Relaxed surfaces of CsTa14W16Nb4S4 (P4/mmm)

Miller indices refer to the conventional cell with roughly a = 4.6 Å, c = 33.6 Å. A slab's termination, or an adsorbate's site, needn't be the most stable one. Unless it was free, the lattice is the bulk crystal's, which may come from another functional.

A (001) slab (2 Cs, 8 Nb, 8 S, 28 Ta and 32 W atoms), relaxed in r2SCAN:
78
Lattice="6.4767 0 0 0 6.4767 0 0 0 49.9847" pbc="T T F"
Cs 0 0 8.344
S 1.614 1.614 10.981
S 4.863 1.614 10.981
S 1.614 4.863 10.981
S 4.863 4.863 10.981
Nb 3.238 0 12.028
Nb 0 3.238 12.028
Nb 3.238 3.238 12.02
Nb 0 0 12.088
Ta 1.623 1.623 13.818
Ta 4.854 1.623 13.818
Ta 1.623 4.854 13.818
Ta 4.854 4.854 13.818
W 0 0 15.357
W 3.238 0 15.354
W 0 3.238 15.354
W 3.238 3.238 15.352
Ta 1.619 1.619 16.975
Ta 4.858 1.619 16.975
Ta 1.619 4.858 16.975
Ta 4.858 4.858 16.975
W 0 0 18.631
W 3.238 0 18.63
W 0 3.238 18.63
W 3.238 3.238 18.629
W 1.619 1.619 20.137
W 4.858 1.619 20.137
W 1.619 4.858 20.137
W 4.858 4.858 20.137
Ta 0 0 21.791
Ta 3.238 0 21.79
Ta 0 3.238 21.79
Ta 3.238 3.238 21.79
W 1.619 1.619 23.379
W 4.858 1.619 23.379
W 1.619 4.858 23.379
W 4.858 4.858 23.379
Ta 0 0 24.993
Ta 3.238 0 24.992
Ta 0 3.238 24.992
Ta 3.238 3.238 24.992
W 1.619 1.619 26.606
W 4.858 1.619 26.606
W 1.619 4.858 26.606
W 4.858 4.858 26.606
Ta 0 0 28.195
Ta 3.238 0 28.194
Ta 0 3.238 28.194
Ta 3.238 3.238 28.194
W 1.619 1.619 29.847
W 4.857 1.619 29.847
W 1.619 4.857 29.847
W 4.857 4.857 29.847
W 0 0 31.356
W 3.238 0 31.354
W 0 3.238 31.354
W 3.238 3.238 31.354
Ta 1.619 1.619 33.009
Ta 4.857 1.619 33.009
Ta 1.619 4.857 33.009
Ta 4.857 4.857 33.009
W 0 0 34.632
W 3.238 0 34.631
W 0 3.238 34.631
W 3.238 3.238 34.628
Ta 1.616 1.616 36.166
Ta 4.861 1.616 36.166
Ta 1.616 4.861 36.166
Ta 4.861 4.861 36.166
Nb 3.238 3.238 37.897
Nb 0 0 37.965
Nb 3.238 0 37.957
Nb 0 3.238 37.957
S 1.624 1.624 39.004
S 4.852 1.624 39.004
S 1.624 4.852 39.004
S 4.852 4.852 39.004
Cs 3.238 3.238 41.64

A (100) slab (3 Cs, 12 Nb, 12 S, 42 Ta and 48 W atoms), relaxed in r2SCAN with the first 39 atoms held:
117
Lattice="4.5797 0 0 0 33.6047 0 0 0 27.8293" pbc="T T F"
Ta 2.29 0 12.77
W 0 1.613 12.77
Ta 2.29 3.202 12.77
W 0 4.855 12.77
W 2.29 6.362 12.77
Ta 0 8.017 12.77
W 2.29 9.639 12.77
Ta 0 11.174 12.77
Nb 2.29 12.973 12.77
S 0 14.027 12.77
S 0 19.578 12.77
Nb 2.29 20.632 12.77
Ta 0 22.431 12.77
W 2.29 23.966 12.77
Ta 0 25.588 12.77
W 2.29 27.243 12.77
W 0 28.749 12.77
Ta 2.29 30.403 12.77
W 0 31.991 12.77
Ta 0 0 15.06
W 2.29 1.613 15.06
Ta 0 3.202 15.06
W 2.29 4.855 15.06
W 0 6.362 15.06
Ta 2.29 8.017 15.06
W 0 9.639 15.06
Ta 2.29 11.174 15.06
Nb 0 12.929 15.06
S 2.29 14.027 15.06
Cs 0 16.802 15.06
S 2.29 19.578 15.06
Nb 0 20.676 15.06
Ta 2.29 22.431 15.06
W 0 23.966 15.06
Ta 2.29 25.588 15.06
W 0 27.242 15.06
W 2.29 28.749 15.06
Ta 0 30.403 15.06
W 2.29 31.991 15.06
S 0 13.358 7.776
S 0 20.247 7.776
Ta 2.29 0 8.246
W 0 1.583 8.239
Ta 2.29 3.14 8.238
Ta 0 7.809 8.249
Ta 0 10.85 8.174
Nb 2.29 12.547 8.243
Nb 2.29 21.058 8.243
Ta 0 22.755 8.174
Ta 0 25.796 8.249
Ta 2.29 30.464 8.238
W 0 32.022 8.239
W 0 4.772 8.318
W 2.29 6.219 8.307
W 2.29 9.405 8.258
W 2.29 24.2 8.258
W 2.29 27.386 8.307
W 0 28.833 8.318
Cs 0 16.802 9.121
Nb 0 12.889 10.398
S 2.29 13.972 10.367
S 2.29 19.633 10.367
Nb 0 20.716 10.398
Ta 0 0 10.488
W 2.29 1.6 10.481
Ta 0 3.168 10.501
W 2.29 4.799 10.504
W 0 6.312 10.511
Ta 2.29 7.95 10.501
W 0 9.539 10.491
Ta 2.29 11.093 10.463
Ta 2.29 22.512 10.463
W 0 24.066 10.491
Ta 2.29 25.655 10.501
W 0 27.293 10.511
W 2.29 28.806 10.504
Ta 0 30.437 10.501
W 2.29 32.005 10.481
Ta 2.29 0 17.342
W 0 1.602 17.348
Ta 2.29 3.171 17.329
W 0 4.804 17.326
W 2.29 6.318 17.32
Ta 0 7.958 17.33
W 2.29 9.547 17.341
W 2.29 24.057 17.341
Ta 0 25.647 17.33
W 2.29 27.287 17.32
W 0 28.801 17.326
Ta 2.29 30.433 17.329
W 0 32.003 17.348
Ta 0 11.1 17.367
Nb 2.29 12.93 17.444
S 0 13.999 17.444
S 0 19.606 17.444
Nb 2.29 20.675 17.444
Ta 0 22.505 17.367
W 2.29 4.784 19.51
W 0 6.232 19.522
W 0 27.373 19.522
W 2.29 28.821 19.51
Ta 0 0 19.581
W 2.29 1.585 19.589
Ta 0 3.147 19.59
Ta 2.29 7.829 19.581
W 0 9.428 19.57
Nb 0 12.564 19.575
Nb 0 21.041 19.575
W 0 24.177 19.57
Ta 2.29 25.776 19.581
Ta 0 30.458 19.59
W 2.29 32.02 19.589
Ta 2.29 10.88 19.654
Ta 2.29 22.725 19.654
Cs 0 16.802 19.826
S 2.29 13.418 20.054
S 2.29 20.187 20.054

A (101) slab (3 Cs, 12 Nb, 12 S, 42 Ta and 48 W atoms), relaxed in r2SCAN with the first 57 atoms held:
117
Lattice="4.5797 0 0 0 33.9154 0 0 0 31.5126" pbc="T T F"
W 2.29 0.362 12.571
S 0 18.471 12.728
Ta 0 1.936 12.785
Nb 2.29 19.515 12.87
W 2.29 3.574 13.009
Ta 0 21.298 13.113
W 0 5.067 13.212
W 2.29 22.819 13.32
Ta 2.29 6.707 13.436
Ta 0 24.426 13.539
W 0 8.314 13.655
W 2.29 26.066 13.763
Ta 2.29 9.835 13.862
W 0 27.558 13.966
Nb 0 11.574 14.099
S 2.29 12.662 14.247
Ta 2.29 29.197 14.189
W 0 30.771 14.404
Cs 0 15.412 14.622
Ta 2.29 32.369 14.622
W 0 0.053 14.84
S 2.29 18.162 14.997
Ta 2.29 1.627 15.054
Nb 0 19.25 15.145
W 0 3.265 15.278
Ta 2.29 20.988 15.382
W 2.29 4.757 15.481
W 0 22.51 15.589
Ta 0 6.397 15.704
Ta 2.29 24.117 15.808
W 2.29 8.005 15.923
W 0 25.756 16.032
Ta 0 9.526 16.131
W 2.29 27.249 16.235
Nb 2.29 11.308 16.374
S 0 12.353 16.516
Ta 0 28.888 16.458
W 2.29 30.461 16.673
Ta 0 32.06 16.891
W 2.29 33.659 17.109
Ta 0 1.317 17.323
S 0 17.852 17.266
Nb 2.29 18.897 17.408
W 2.29 2.956 17.546
W 0 4.449 17.75
Ta 0 20.679 17.651
W 2.29 22.2 17.858
Ta 2.29 6.088 17.973
Ta 0 23.807 18.077
W 0 7.695 18.192
W 2.29 25.447 18.301
Ta 2.29 9.216 18.4
W 0 26.94 18.504
Nb 0 10.955 18.637
Ta 2.29 28.578 18.727
S 2.29 12.043 18.785
W 0 30.152 18.942
S 0 19.819 7.888
Nb 2.29 20.54 8.45
Ta 0 22.246 8.607
W 2.29 23.665 8.883
Ta 0 25.252 9.088
W 2.29 26.822 9.361
W 0 28.254 9.569
Ta 2.29 29.886 9.711
W 0 31.431 9.924
Cs 0 15.996 10.032
Ta 2.29 33.009 10.147
W 0 0.669 10.349
S 2.29 18.811 10.361
Nb 0 19.929 10.529
Ta 2.29 2.224 10.562
Ta 2.29 21.698 10.839
W 0 3.85 10.85
W 2.29 5.296 11.034
W 0 23.232 11.078
Ta 0 6.902 11.204
Ta 2.29 24.805 11.3
W 2.29 8.492 11.436
W 0 26.427 11.531
Ta 0 9.948 11.553
S 0 12.518 11.584
W 2.29 27.927 11.728
Nb 2.29 11.628 11.895
Ta 0 29.545 11.947
W 2.29 31.104 12.139
Ta 0 32.693 12.362
Ta 2.29 31.734 19.151
W 0 33.322 19.373
Ta 2.29 0.964 19.564
Nb 0 18.923 19.617
Cs 0 14.937 19.652
W 0 2.579 19.783
S 2.29 18.012 19.942
W 2.29 4.079 19.98
Ta 2.29 20.577 19.957
W 0 22.03 20.078
Ta 0 5.698 20.213
Ta 2.29 23.617 20.31
W 2.29 7.269 20.437
W 0 25.217 20.479
Ta 0 8.805 20.693
W 2.29 26.663 20.663
Nb 2.29 10.57 20.99
Ta 0 28.287 20.95
S 0 11.571 21.143
W 2.29 29.842 21.162
Ta 0 31.417 21.365
W 2.29 32.994 21.588
Ta 0 0.619 21.802
W 2.29 2.246 21.945
W 0 3.677 22.152
Ta 2.29 5.235 22.427
W 0 6.81 22.641
Ta 2.29 8.222 22.918
Nb 0 9.926 23.105
S 2.29 10.612 23.67

A (101) slab (5 Cs, 20 Nb, 20 S, 70 Ta and 80 W atoms), relaxed in r2SCAN with the first 57 atoms held:
195
Lattice="4.5797 0 0 0 33.9154 0 0 0 40.5881" pbc="T T F"
W 2.29 33.659 17.109
Ta 0 1.317 17.323
S 0 17.852 17.266
Nb 2.29 18.897 17.408
W 2.29 2.956 17.546
W 0 4.449 17.75
Ta 0 20.679 17.651
W 2.29 22.2 17.858
Ta 2.29 6.088 17.973
Ta 0 23.807 18.077
W 0 7.695 18.192
W 2.29 25.447 18.301
Ta 2.29 9.216 18.4
W 0 26.94 18.504
Nb 0 10.955 18.637
Ta 2.29 28.578 18.727
S 2.29 12.043 18.785
W 0 30.152 18.942
Cs 0 14.793 19.16
Ta 2.29 31.751 19.16
W 0 33.35 19.377
S 2.29 17.543 19.534
Ta 2.29 1.008 19.592
Nb 0 18.631 19.683
W 0 2.647 19.815
Ta 2.29 20.37 19.92
W 2.29 4.139 20.019
W 0 21.891 20.127
Ta 0 5.779 20.242
Ta 2.29 23.498 20.346
W 2.29 7.386 20.461
W 0 25.138 20.569
Ta 0 8.907 20.668
W 2.29 26.631 20.773
Nb 2.29 10.69 20.911
Ta 0 28.269 20.996
S 0 11.734 21.054
W 2.29 29.843 21.211
Ta 0 31.442 21.429
W 2.29 33.04 21.646
S 0 17.234 21.803
Ta 0 0.699 21.861
Nb 2.29 18.278 21.946
W 2.29 2.337 22.084
Ta 0 20.061 22.189
W 0 3.83 22.288
W 2.29 21.582 22.396
Ta 2.29 5.47 22.511
Ta 0 23.189 22.615
W 0 7.077 22.73
W 2.29 24.829 22.838
Ta 2.29 8.598 22.937
W 0 26.321 23.042
Nb 0 10.337 23.174
S 2.29 11.425 23.323
Ta 2.29 27.96 23.265
W 0 29.534 23.48
S 0 19.932 7.741
Nb 2.29 20.578 8.407
Ta 0 22.311 8.585
W 2.29 23.718 8.909
Ta 0 25.291 9.142
W 2.29 26.844 9.423
W 0 28.269 9.633
Ta 2.29 29.882 9.764
Cs 0 15.958 9.884
W 0 31.413 9.967
S 2.29 18.697 10.16
Ta 2.29 32.982 10.183
W 0 0.633 10.383
Nb 0 19.93 10.373
Ta 2.29 2.173 10.589
Ta 2.29 21.743 10.801
W 0 3.771 10.89
W 2.29 5.202 11.071
W 0 23.261 11.091
Ta 0 6.781 11.218
W 2.29 8.36 11.428
S 0 12.374 11.363
Ta 2.29 24.823 11.354
Ta 0 9.811 11.501
W 0 26.438 11.602
Nb 2.29 11.489 11.781
W 2.29 27.935 11.8
Ta 0 29.547 12.013
W 2.29 31.099 12.192
Ta 0 32.677 12.406
S 0 18.5 12.517
W 2.29 0.343 12.608
Nb 2.29 19.509 12.609
Ta 0 1.89 12.838
Ta 0 21.29 13.031
W 2.29 3.503 13.062
W 0 5 13.271
W 2.29 22.83 13.329
Ta 2.29 6.626 13.475
W 0 8.203 13.648
Ta 0 24.428 13.589
Ta 2.29 9.747 13.806
W 2.29 26.079 13.832
Nb 0 11.55 13.884
S 2.29 12.673 14.043
W 0 27.574 14.039
Ta 2.29 29.211 14.26
Cs 0 15.424 14.529
W 0 30.777 14.458
Ta 2.29 32.367 14.664
W 0 0.042 14.873
S 2.29 18.278 14.888
Nb 0 19.279 15.023
Ta 2.29 1.606 15.09
W 0 3.242 15.313
Ta 2.29 20.968 15.334
W 2.29 4.736 15.516
W 0 22.493 15.58
Ta 0 6.385 15.733
Ta 2.29 24.098 15.824
W 2.29 7.994 15.93
Ta 0 9.543 16.089
W 0 25.748 16.059
Nb 2.29 11.319 16.25
W 2.29 27.247 16.267
S 0 12.295 16.379
Ta 0 28.889 16.493
W 2.29 30.466 16.703
Ta 0 32.061 16.916
Ta 2.29 31.131 23.672
Cs 0 14.169 23.897
W 0 32.726 23.884
Ta 2.29 0.388 24.094
S 2.29 16.992 24.214
W 0 2.029 24.321
Nb 0 17.998 24.348
W 2.29 3.53 24.531
Ta 2.29 19.735 24.497
W 0 21.285 24.657
Ta 0 5.18 24.768
Ta 2.29 22.894 24.853
W 2.29 6.786 25.016
W 0 24.541 25.072
Ta 0 8.31 25.258
W 2.29 26.035 25.275
Ta 0 27.669 25.497
Nb 2.29 10.033 25.56
S 0 11.015 25.697
W 2.29 29.234 25.714
Ta 0 30.823 25.922
W 2.29 32.413 26.128
Ta 0 0.064 26.326
W 2.29 1.701 26.548
S 0 16.603 26.552
Nb 2.29 17.695 26.704
W 0 3.197 26.758
Ta 0 19.534 26.779
W 2.29 21.08 26.937
Ta 2.29 4.845 27.004
Ta 0 22.654 27.11
W 0 6.446 27.27
W 2.29 24.278 27.316
W 0 25.774 27.525
Ta 2.29 7.98 27.561
Ta 2.29 27.385 27.75
Nb 0 9.712 27.928
W 0 28.932 27.979
S 2.29 10.753 28.076
Ta 2.29 30.511 28.18
W 0 32.087 28.394
Ta 2.29 33.639 28.572
W 0 1.332 28.786
Nb 0 17.821 28.805
W 2.29 2.828 28.987
Cs 0 13.765 29
Ta 2.29 19.475 29.081
Ta 0 4.442 29.238
S 2.29 16.91 29.234
W 0 20.925 29.157
Ta 2.29 22.5 29.371
W 2.29 6.002 29.511
W 0 24.075 29.516
W 2.29 25.505 29.698
Ta 0 7.532 29.817
Ta 0 27.101 29.999
Nb 2.29 9.306 30.226
W 2.29 28.64 30.204
S 0 10.348 30.404
Ta 0 30.204 30.405
W 2.29 31.771 30.619
Ta 0 33.298 30.823
W 2.29 0.989 30.956
W 0 2.414 31.165
Ta 2.29 3.951 31.455
W 0 5.51 31.694
Ta 2.29 6.908 32.027
Nb 0 8.608 32.262
S 2.29 9.264 32.888

A (201) slab (5 Cs, 20 Nb, 20 S, 70 Ta and 80 W atoms), relaxed in r2SCAN with the first 72 atoms held:
195
Lattice="4.5797 0 0 0 67.3653 0 0 0 27.6141" pbc="T T F"
W 2.29 4.533 11.758
W 0 38.216 11.758
W 0 6.036 11.861
W 2.29 39.718 11.861
Ta 2.29 7.687 11.973
Ta 0 41.37 11.973
W 0 9.305 12.083
W 2.29 42.988 12.083
Ta 2.29 10.837 12.188
Ta 0 44.52 12.188
Nb 0 12.588 12.307
Nb 2.29 46.314 12.31
S 2.29 13.683 12.382
S 0 47.366 12.382
Cs 0 16.452 12.57
S 2.29 19.221 12.759
Nb 0 20.317 12.834
S 0 52.904 12.759
Nb 2.29 53.955 12.831
Ta 2.29 22.067 12.953
Ta 0 55.75 12.953
W 0 23.599 13.057
W 2.29 57.282 13.057
Ta 2.29 25.217 13.168
Ta 0 58.9 13.168
W 0 26.868 13.28
W 2.29 60.551 13.28
W 2.29 28.371 13.383
W 0 62.054 13.383
Ta 0 30.021 13.495
Ta 2.29 63.704 13.495
W 2.29 31.606 13.603
W 0 65.289 13.603
Ta 0 33.216 13.713
Ta 2.29 66.898 13.713
W 0 1.143 13.822
W 2.29 34.825 13.822
Ta 2.29 2.728 13.93
Ta 0 36.41 13.93
W 0 4.377 14.043
W 2.29 38.06 14.043
W 2.29 5.88 14.145
W 0 39.563 14.145
Ta 0 7.531 14.258
Ta 2.29 41.214 14.258
W 2.29 9.15 14.368
W 0 42.832 14.368
Ta 0 10.681 14.472
Ta 2.29 44.364 14.472
Nb 2.29 12.476 14.595
Nb 0 46.115 14.592
S 0 13.528 14.666
S 2.29 47.21 14.666
Cs 0 49.979 14.855
S 0 19.065 15.044
S 2.29 52.748 15.044
Nb 2.29 20.117 15.115
Nb 0 53.844 15.118
Ta 0 21.912 15.238
Ta 2.29 55.594 15.238
W 2.29 23.443 15.342
W 0 57.126 15.342
Ta 0 25.062 15.452
Ta 2.29 58.744 15.452
W 2.29 26.713 15.565
W 0 60.395 15.565
W 0 28.216 15.667
W 2.29 61.898 15.667
Ta 2.29 29.865 15.78
Ta 0 63.548 15.78
W 0 31.45 15.888
W 2.29 65.133 15.888
S 2.29 20.343 7.78
S 0 53.942 7.832
Nb 0 21.065 8.294
Nb 2.29 54.712 8.334
Ta 2.29 22.773 8.375
Ta 0 56.412 8.388
W 0 24.201 8.562
W 2.29 57.847 8.576
Ta 2.29 25.783 8.665
Ta 0 59.439 8.67
W 0 27.353 8.838
W 2.29 61.02 8.839
W 2.29 28.792 8.942
W 0 62.459 8.944
Ta 0 30.422 8.982
Ta 2.29 64.094 8.982
W 2.29 31.967 9.088
W 0 65.644 9.088
Ta 0 33.562 9.207
Ta 2.29 67.236 9.208
W 0 1.466 9.305
W 2.29 35.153 9.304
Ta 2.29 3.022 9.406
Ta 0 36.711 9.405
W 0 4.655 9.581
W 2.29 38.346 9.582
W 2.29 6.104 9.663
Ta 0 7.706 9.724
S 0 13.287 9.737
W 0 39.794 9.665
Ta 2.29 41.404 9.727
S 2.29 47.027 9.725
W 2.29 9.306 9.858
Ta 0 10.76 9.872
W 0 43.001 9.86
Ta 2.29 44.463 9.877
Cs 0 50.177 9.863
Nb 2.29 12.466 10.102
Nb 0 46.138 10.111
S 0 19.573 10.372
S 2.29 53.144 10.368
Nb 2.29 20.559 10.464
Nb 0 54.223 10.477
Ta 0 22.327 10.636
Ta 2.29 55.994 10.656
W 2.29 23.879 10.79
W 0 57.547 10.793
Ta 0 25.457 10.916
Ta 2.29 59.125 10.916
W 2.29 27.09 11.035
W 0 60.763 11.034
W 0 28.599 11.13
W 2.29 62.273 11.13
Ta 2.29 30.23 11.237
Ta 0 63.907 11.236
W 0 31.798 11.324
W 2.29 65.475 11.324
Ta 2.29 33.395 11.438
Ta 0 67.074 11.438
W 2.29 1.31 11.54
W 0 34.995 11.54
Ta 0 2.882 11.66
Ta 2.29 36.566 11.659
Ta 2.29 33.043 15.989
Ta 0 66.725 15.989
W 2.29 0.958 16.102
W 0 34.643 16.103
Ta 0 2.526 16.19
Ta 2.29 36.212 16.191
W 2.29 4.159 16.296
W 0 37.847 16.297
W 0 5.669 16.391
W 2.29 39.356 16.393
Ta 2.29 7.307 16.509
Ta 0 40.996 16.51
W 0 8.884 16.632
W 2.29 42.573 16.638
Ta 2.29 10.437 16.768
Ta 0 44.122 16.764
Nb 0 12.209 16.948
Nb 2.29 45.921 16.97
S 0 46.962 17.042
S 2.29 13.286 17.056
Nb 0 20.295 17.316
Nb 2.29 53.949 17.319
Ta 2.29 21.97 17.547
Cs 0 16.256 17.552
W 0 23.43 17.566
Ta 0 55.647 17.552
W 2.29 57.109 17.566
S 2.29 19.404 17.699
Ta 2.29 25.028 17.7
S 0 53.086 17.693
Ta 0 58.711 17.699
W 0 26.637 17.76
W 2.29 28.087 17.847
W 2.29 60.321 17.761
W 0 61.769 17.847
Ta 0 29.726 18.019
Ta 2.29 63.408 18.02
W 2.29 31.287 18.125
W 0 64.968 18.126
Ta 0 32.884 18.219
Ta 2.29 66.562 18.22
W 0 0.792 18.339
W 2.29 34.478 18.339
Ta 2.29 2.341 18.444
Ta 0 36.03 18.445
W 0 3.975 18.483
W 2.29 37.668 18.482
W 2.29 5.413 18.586
W 0 39.106 18.588
Ta 0 6.993 18.756
Ta 2.29 40.692 18.759
W 2.29 8.586 18.85
W 0 42.285 18.853
Ta 0 10.02 19.036
Ta 2.29 43.721 19.045
Nb 2.29 11.719 19.09
Nb 0 45.374 19.087
S 0 12.49 19.593
S 2.29 46.237 19.622
Cs 0 49.125 19.633

A (201) slab (5 Cs, 20 Nb, 20 S, 70 Ta and 80 W atoms), relaxed in r2SCAN with the first 79 atoms held:
195
Lattice="4.5797 0 0 0 67.3653 0 0 0 29.71" pbc="T T F"
Cs 0 49.979 12.57
S 0 19.065 12.759
Nb 2.29 20.117 12.831
S 2.29 52.748 12.759
Nb 0 53.844 12.834
Ta 0 21.912 12.953
Ta 2.29 55.594 12.953
W 2.29 23.443 13.057
W 0 57.126 13.057
Ta 0 25.062 13.168
Ta 2.29 58.744 13.168
W 2.29 26.713 13.28
W 0 60.395 13.28
W 0 28.216 13.383
W 2.29 61.898 13.383
Ta 2.29 29.865 13.495
Ta 0 63.548 13.495
W 0 31.45 13.603
W 2.29 65.133 13.603
Ta 2.29 33.06 13.713
Ta 0 66.743 13.713
W 2.29 0.987 13.822
W 0 34.67 13.822
Ta 0 2.572 13.93
Ta 2.29 36.255 13.93
W 2.29 4.222 14.043
W 0 37.904 14.043
W 0 5.725 14.145
W 2.29 39.407 14.145
Ta 2.29 7.376 14.258
Ta 0 41.058 14.258
W 0 8.994 14.368
W 2.29 42.677 14.368
Ta 2.29 10.526 14.472
Ta 0 44.208 14.472
Nb 0 12.276 14.592
Nb 2.29 46.003 14.595
S 2.29 13.372 14.666
S 0 47.055 14.666
Cs 0 16.141 14.855
S 2.29 18.91 15.044
S 0 52.592 15.044
Nb 0 20.005 15.118
Nb 2.29 53.644 15.115
Ta 2.29 21.756 15.238
Ta 0 55.439 15.238
W 0 23.288 15.342
W 2.29 56.97 15.342
Ta 2.29 24.906 15.452
Ta 0 58.589 15.452
W 0 26.557 15.565
W 2.29 60.24 15.565
W 2.29 28.06 15.667
W 0 61.743 15.667
Ta 0 29.71 15.78
Ta 2.29 63.392 15.78
W 2.29 31.295 15.888
W 0 64.977 15.888
Ta 0 32.904 15.997
Ta 2.29 66.587 15.997
W 0 0.831 16.107
W 2.29 34.514 16.107
Ta 2.29 2.416 16.215
Ta 0 36.099 16.215
W 0 4.066 16.327
W 2.29 37.749 16.327
W 2.29 5.569 16.43
W 0 39.252 16.43
Ta 0 7.22 16.542
Ta 2.29 40.903 16.542
W 2.29 8.838 16.653
W 0 42.521 16.653
Ta 0 10.37 16.757
Ta 2.29 44.053 16.757
Nb 2.29 12.164 16.879
Nb 0 45.803 16.876
S 0 13.216 16.951
S 2.29 46.899 16.951
Cs 0 49.668 17.14
S 0 20.078 7.84
Nb 2.29 20.835 8.352
Ta 0 22.548 8.392
W 2.29 23.982 8.573
Ta 0 25.576 8.671
W 2.29 27.158 8.838
W 0 28.6 8.947
Ta 2.29 30.232 8.977
W 0 31.785 9.084
Ta 2.29 33.362 9.198
W 0 34.94 9.298
Ta 2.29 36.489 9.402
W 0 38.108 9.593
S 0 46.673 9.626
W 2.29 39.552 9.681
Ta 0 41.134 9.727
W 2.29 42.721 9.838
Ta 0 44.163 9.851
Nb 2.29 45.859 10.018
Cs 0 16.412 10.237
S 0 53.483 10.2
S 2.29 19.243 10.378
Nb 0 20.368 10.47
Ta 2.29 22.155 10.658
Nb 2.29 54.256 10.667
Ta 0 55.973 10.673
W 0 23.7 10.793
Ta 2.29 25.284 10.909
W 2.29 57.418 10.855
W 0 26.916 11.03
Ta 0 59.014 10.951
W 2.29 28.426 11.126
W 2.29 60.624 11.11
Ta 0 30.052 11.234
W 0 62.084 11.217
W 2.29 31.617 11.321
Ta 2.29 63.733 11.262
Ta 0 33.212 11.437
W 0 65.295 11.372
W 2.29 34.808 11.538
Ta 2.29 66.896 11.495
W 0 1.13 11.59
Ta 2.29 2.697 11.695
Ta 0 36.37 11.666
W 2.29 37.994 11.777
W 0 4.34 11.874
W 0 39.502 11.888
W 2.29 5.801 11.965
Ta 0 7.426 12.028
S 0 13.057 12.025
Ta 2.29 41.134 11.986
W 2.29 9.022 12.147
W 0 42.717 12.084
Ta 0 10.489 12.163
Ta 2.29 44.269 12.152
Nb 0 46.04 12.214
S 2.29 47.108 12.259
Nb 2.29 12.18 12.393
Nb 0 53.809 17.312
S 0 18.773 17.422
Nb 2.29 19.841 17.496
Ta 0 21.67 17.543
Ta 2.29 55.485 17.54
W 2.29 23.222 17.623
W 0 56.948 17.56
Ta 0 24.808 17.719
S 2.29 52.923 17.683
Ta 2.29 58.543 17.682
W 0 60.167 17.744
W 2.29 26.445 17.821
W 2.29 61.627 17.836
W 0 27.954 17.931
Ta 2.29 29.581 18.046
Ta 0 63.269 18.016
W 2.29 64.835 18.119
W 0 31.145 18.171
Ta 0 66.437 18.215
W 2.29 0.67 18.337
Ta 2.29 32.742 18.273
Ta 0 2.237 18.448
W 0 34.337 18.388
W 2.29 3.889 18.492
Ta 2.29 35.902 18.474
W 0 5.348 18.6
W 0 37.526 18.583
W 2.29 39.035 18.678
Ta 2.29 6.965 18.758
Ta 0 40.664 18.803
W 0 8.561 18.854
W 2.29 42.247 18.921
Ta 2.29 10.018 19.034
Nb 0 11.706 19.032
Ta 0 43.796 19.076
Nb 2.29 45.574 19.247
S 0 46.572 19.333
S 2.29 12.546 19.524
Cs 0 15.825 19.599
Nb 0 20.06 19.648
Ta 2.29 21.735 19.841
W 0 23.189 19.856
Ta 2.29 24.783 19.976
W 0 26.378 20.024
S 2.29 19.177 20.068
W 2.29 27.821 20.112
Ta 0 29.447 20.303
W 2.29 31.004 20.409
Ta 0 32.582 20.51
W 2.29 34.163 20.625
Ta 0 35.712 20.732
W 2.29 37.341 20.765
W 0 38.784 20.873
Ta 2.29 40.355 21.044
W 0 41.937 21.153
Ta 2.29 43.363 21.335
Nb 0 45.078 21.41
S 2.29 45.795 21.926

A (101) slab (3 Cs, 12 Nb, 12 S, 42 Ta and 48 W atoms), relaxed in r2SCAN with the first 41 atoms held:
117
Lattice="4.5797 0 0 0 33.9154 0 0 0 29.7754" pbc="T T F"
Ta 0 33.297 12.51
W 2.29 0.98 12.728
Ta 0 2.554 12.942
S 0 19.089 12.885
Nb 2.29 20.134 13.027
W 2.29 4.193 13.166
Ta 0 21.916 13.27
W 0 5.686 13.369
W 2.29 23.437 13.477
Ta 2.29 7.325 13.592
Ta 0 25.044 13.696
W 0 8.932 13.811
W 2.29 26.684 13.92
Ta 2.29 10.453 14.019
W 0 28.177 14.123
Nb 0 12.192 14.256
Ta 2.29 29.815 14.346
S 2.29 13.28 14.404
W 0 31.389 14.561
Cs 0 16.03 14.779
Ta 2.29 32.988 14.779
W 0 0.671 14.997
Ta 2.29 2.245 15.211
S 2.29 18.78 15.154
Nb 0 19.868 15.302
W 0 3.883 15.434
Ta 2.29 21.607 15.539
W 2.29 5.376 15.638
W 0 23.128 15.746
Ta 0 7.016 15.861
Ta 2.29 24.735 15.965
W 2.29 8.623 16.08
W 0 26.374 16.189
Ta 0 10.144 16.288
W 2.29 27.868 16.392
Nb 2.29 11.926 16.531
Ta 0 29.506 16.615
S 0 12.971 16.673
W 2.29 31.08 16.83
Ta 0 32.679 17.048
W 2.29 0.362 17.266
S 0 20.407 8.043
W 2.29 1.702 8.49
Ta 0 3.234 8.483
Nb 2.29 21.134 8.609
W 2.29 4.755 8.774
Ta 0 22.838 8.761
W 0 6.223 8.949
W 2.29 24.254 9.041
Ta 2.29 7.783 9.09
Ta 0 25.84 9.248
W 0 9.359 9.319
Ta 2.29 10.803 9.429
S 2.29 13.367 9.368
W 2.29 27.41 9.517
Nb 0 12.455 9.733
Cs 0 16.524 9.742
W 0 28.839 9.722
Ta 2.29 30.454 9.857
W 0 31.993 10.054
W 0 1.227 10.333
Ta 2.29 33.537 10.276
S 2.29 19.434 10.523
Ta 2.29 2.839 10.736
Nb 0 20.525 10.69
W 0 4.455 10.918
Ta 2.29 22.3 10.996
W 2.29 5.961 11.129
W 0 23.834 11.235
Ta 0 7.588 11.343
W 2.29 9.162 11.54
Ta 2.29 25.407 11.457
Ta 0 10.708 11.728
W 0 27.028 11.687
Nb 2.29 12.52 11.894
W 2.29 28.526 11.886
S 0 13.58 12.045
Ta 0 30.145 12.102
W 2.29 31.702 12.293
Ta 0 1.915 17.464
S 0 18.487 17.522
W 2.29 3.536 17.673
Nb 2.29 19.539 17.667
Ta 0 21.357 17.829
W 0 5.035 17.869
W 2.29 22.9 18.016
Ta 2.29 6.658 18.1
Ta 0 24.471 18.217
W 0 8.227 18.321
W 2.29 26.099 18.426
Ta 2.29 9.762 18.559
W 0 27.596 18.637
Nb 0 11.538 18.868
Ta 2.29 29.224 18.857
S 2.29 12.633 19.035
W 0 30.796 19.068
Ta 2.29 32.422 19.364
W 0 0.099 19.517
Ta 2.29 1.619 19.732
W 0 3.23 19.85
Cs 0 15.548 19.827
Nb 0 19.618 19.829
W 2.29 4.66 20.038
Ta 2.29 21.259 20.132
S 2.29 18.694 20.191
W 0 22.7 20.243
Ta 0 6.219 20.316
W 2.29 7.805 20.516
Ta 2.29 24.287 20.47
W 0 25.86 20.614
Ta 0 9.227 20.791
W 2.29 27.276 20.795
Nb 2.29 10.93 20.949
Ta 0 28.918 21.064
W 2.29 30.414 21.248
Ta 0 31.96 21.349
S 0 11.654 21.514
